Relaxed structures from a DFT study of Ta on Ru's site at the coherent twin boundary on (111) in Ru (Fm-3m)

They can include metastable forms and reference structures, such as a clean host or a free molecule. Learned potentials proposed many of the starting structures, and made any amorphous part.

A guest at one site (Ru191Ta), relaxed in r2SCAN:
192
Lattice="8.0305 -4.6364 0 0 9.2729 0 0 0 34.8831" pbc="T T T"
Ru 4.015 -2.318 0.041
Ru 6.673 -2.286 0.041
Ta 0 0 0.041
Ru 2.714 0 0.041
Ru 5.354 0 0.041
Ru 4.015 2.318 0.041
Ru 6.673 2.286 0.041
Ru 1.357 2.351 0.041
Ru 0 4.636 0.041
Ru 2.677 4.636 0.041
Ru 5.316 4.636 0.041
Ru 1.357 6.922 0.041
Ru 5.366 -3.098 2.226
Ru 4.01 -0.778 2.238
Ru 6.7 -0.774 2.238
Ru 2.665 1.538 2.226
Ru 5.351 1.553 2.238
Ru 1.331 3.862 2.238
Ru 4.02 3.858 2.238
Ru 0 6.196 2.226
Ru 2.679 6.189 2.238
Ru 1.359 -0.785 2.273
Ru 0 1.569 2.273
Ru 6.671 3.852 2.273
Ru 6.696 -3.866 4.41
Ru 2.686 -1.551 4.411
Ru 5.355 -1.543 4.408
Ru 1.334 0.77 4.41
Ru 4.017 0.771 4.408
Ru 6.689 0.772 4.408
Ru 0 3.102 4.411
Ru 2.676 3.094 4.408
Ru 5.345 3.086 4.411
Ru 1.341 5.409 4.408
Ru 4.014 5.407 4.408
Ru 0 7.732 4.41
Ru 4.014 -2.318 6.628
Ru 6.691 -2.317 6.637
Ru 0 0 6.634
Ru 2.679 0.001 6.637
Ru 5.354 0 6.625
Ru 1.34 2.319 6.637
Ru 4.016 2.319 6.628
Ru 6.692 2.316 6.637
Ru 0 4.635 6.628
Ru 2.677 4.636 6.625
Ru 5.352 4.637 6.637
Ru 1.339 6.953 6.637
Ru 5.354 -3.091 8.771
Ru 1.339 -0.773 8.77
Ru 4.016 -0.773 8.767
Ru 6.692 -0.772 8.767
Ru 0 1.546 8.77
Ru 2.677 1.545 8.771
Ru 5.353 1.545 8.767
Ru 1.339 3.864 8.767
Ru 4.014 3.864 8.767
Ru 6.692 3.864 8.77
Ru 0 6.182 8.771
Ru 2.677 6.181 8.767
Ru 4.014 -2.318 10.904
Ru 6.692 -2.318 10.905
Ru 0 0 10.907
Ru 2.677 0 10.905
Ru 5.354 0 10.903
Ru 1.338 2.318 10.905
Ru 4.016 2.319 10.904
Ru 6.692 2.318 10.905
Ru 0 4.635 10.904
Ru 2.677 4.636 10.903
Ru 5.354 4.636 10.905
Ru 1.339 6.955 10.905
Ru 6.692 -3.864 13.128
Ru 2.677 -1.545 13.13
Ru 5.353 -1.545 13.129
Ru 1.338 0.773 13.128
Ru 4.016 0.773 13.129
Ru 6.692 0.772 13.129
Ru 0 3.091 13.13
Ru 2.678 3.091 13.129
Ru 5.354 3.091 13.13
Ru 1.338 5.409 13.129
Ru 4.015 5.41 13.129
Ru 0 7.727 13.128
Ru 5.353 -3.091 15.293
Ru 1.338 -0.773 15.293
Ru 4.015 -0.773 15.293
Ru 6.692 -0.773 15.293
Ru 0 1.545 15.293
Ru 2.677 1.546 15.293
Ru 5.354 1.545 15.293
Ru 1.338 3.864 15.293
Ru 4.015 3.864 15.293
Ru 6.692 3.864 15.293
Ru 0 6.182 15.293
Ru 2.677 6.182 15.293
Ru 4.015 -2.318 17.482
Ru 6.692 -2.318 17.482
Ru 0 0 17.482
Ru 2.677 0 17.482
Ru 5.354 0 17.482
Ru 1.338 2.318 17.482
Ru 4.015 2.318 17.482
Ru 6.692 2.318 17.482
Ru 0 4.636 17.482
Ru 2.677 4.636 17.482
Ru 5.354 4.636 17.482
Ru 1.338 6.955 17.482
Ru 6.692 -3.864 19.671
Ru 2.677 -1.546 19.672
Ru 5.354 -1.545 19.672
Ru 1.338 0.773 19.671
Ru 4.015 0.773 19.672
Ru 6.692 0.773 19.672
Ru 0 3.091 19.672
Ru 2.677 3.091 19.672
Ru 5.353 3.091 19.672
Ru 1.338 5.409 19.672
Ru 4.015 5.409 19.672
Ru 0 7.727 19.671
Ru 5.354 -3.091 21.835
Ru 1.338 -0.773 21.836
Ru 4.016 -0.773 21.836
Ru 6.692 -0.772 21.836
Ru 0 1.545 21.836
Ru 2.677 1.545 21.835
Ru 5.353 1.545 21.836
Ru 1.338 3.864 21.836
Ru 4.015 3.863 21.836
Ru 6.692 3.864 21.836
Ru 0 6.182 21.835
Ru 2.678 6.182 21.836
Ru 4.016 -2.319 24.061
Ru 6.692 -2.318 24.06
Ru 0 0 24.058
Ru 2.677 0 24.06
Ru 5.354 0 24.062
Ru 1.339 2.318 24.06
Ru 4.014 2.318 24.061
Ru 6.692 2.318 24.06
Ru 0 4.638 24.061
Ru 2.677 4.636 24.062
Ru 5.354 4.637 24.06
Ru 1.338 6.954 24.06
Ru 6.692 -3.864 26.194
Ru 2.677 -1.545 26.194
Ru 5.353 -1.545 26.197
Ru 1.339 0.773 26.194
Ru 4.016 0.773 26.197
Ru 6.692 0.772 26.197
Ru 0 3.091 26.194
Ru 2.677 3.092 26.197
Ru 5.354 3.091 26.194
Ru 1.339 5.408 26.197
Ru 4.014 5.409 26.197
Ru 0 7.727 26.194
Ru 4.016 -2.319 28.337
Ru 6.692 -2.316 28.328
Ru 0 0 28.33
Ru 2.679 -0.001 28.328
Ru 5.354 0 28.34
Ru 1.339 2.32 28.328
Ru 4.014 2.318 28.337
Ru 6.691 2.317 28.328
Ru 0 4.638 28.337
Ru 2.677 4.636 28.34
Ru 5.352 4.636 28.328
Ru 1.34 6.954 28.328
Ru 5.345 -3.086 30.554
Ru 1.334 -0.77 30.554
Ru 4.017 -0.771 30.557
Ru 6.689 -0.772 30.557
Ru 0 1.541 30.554
Ru 5.355 1.543 30.557
Ru 2.686 1.551 30.554
Ru 1.341 3.864 30.557
Ru 4.014 3.866 30.557
Ru 6.696 3.866 30.554
Ru 0 6.171 30.554
Ru 2.676 6.179 30.557
Ru 6.671 -3.852 32.692
Ru 5.351 -1.553 32.726
Ru 2.665 -1.538 32.739
Ru 1.359 0.785 32.692
Ru 4.01 0.778 32.726
Ru 6.7 0.774 32.726
Ru 0 3.077 32.739
Ru 2.679 3.084 32.726
Ru 5.366 3.098 32.739
Ru 1.331 5.41 32.726
Ru 4.02 5.415 32.726
Ru 0 7.703 32.692
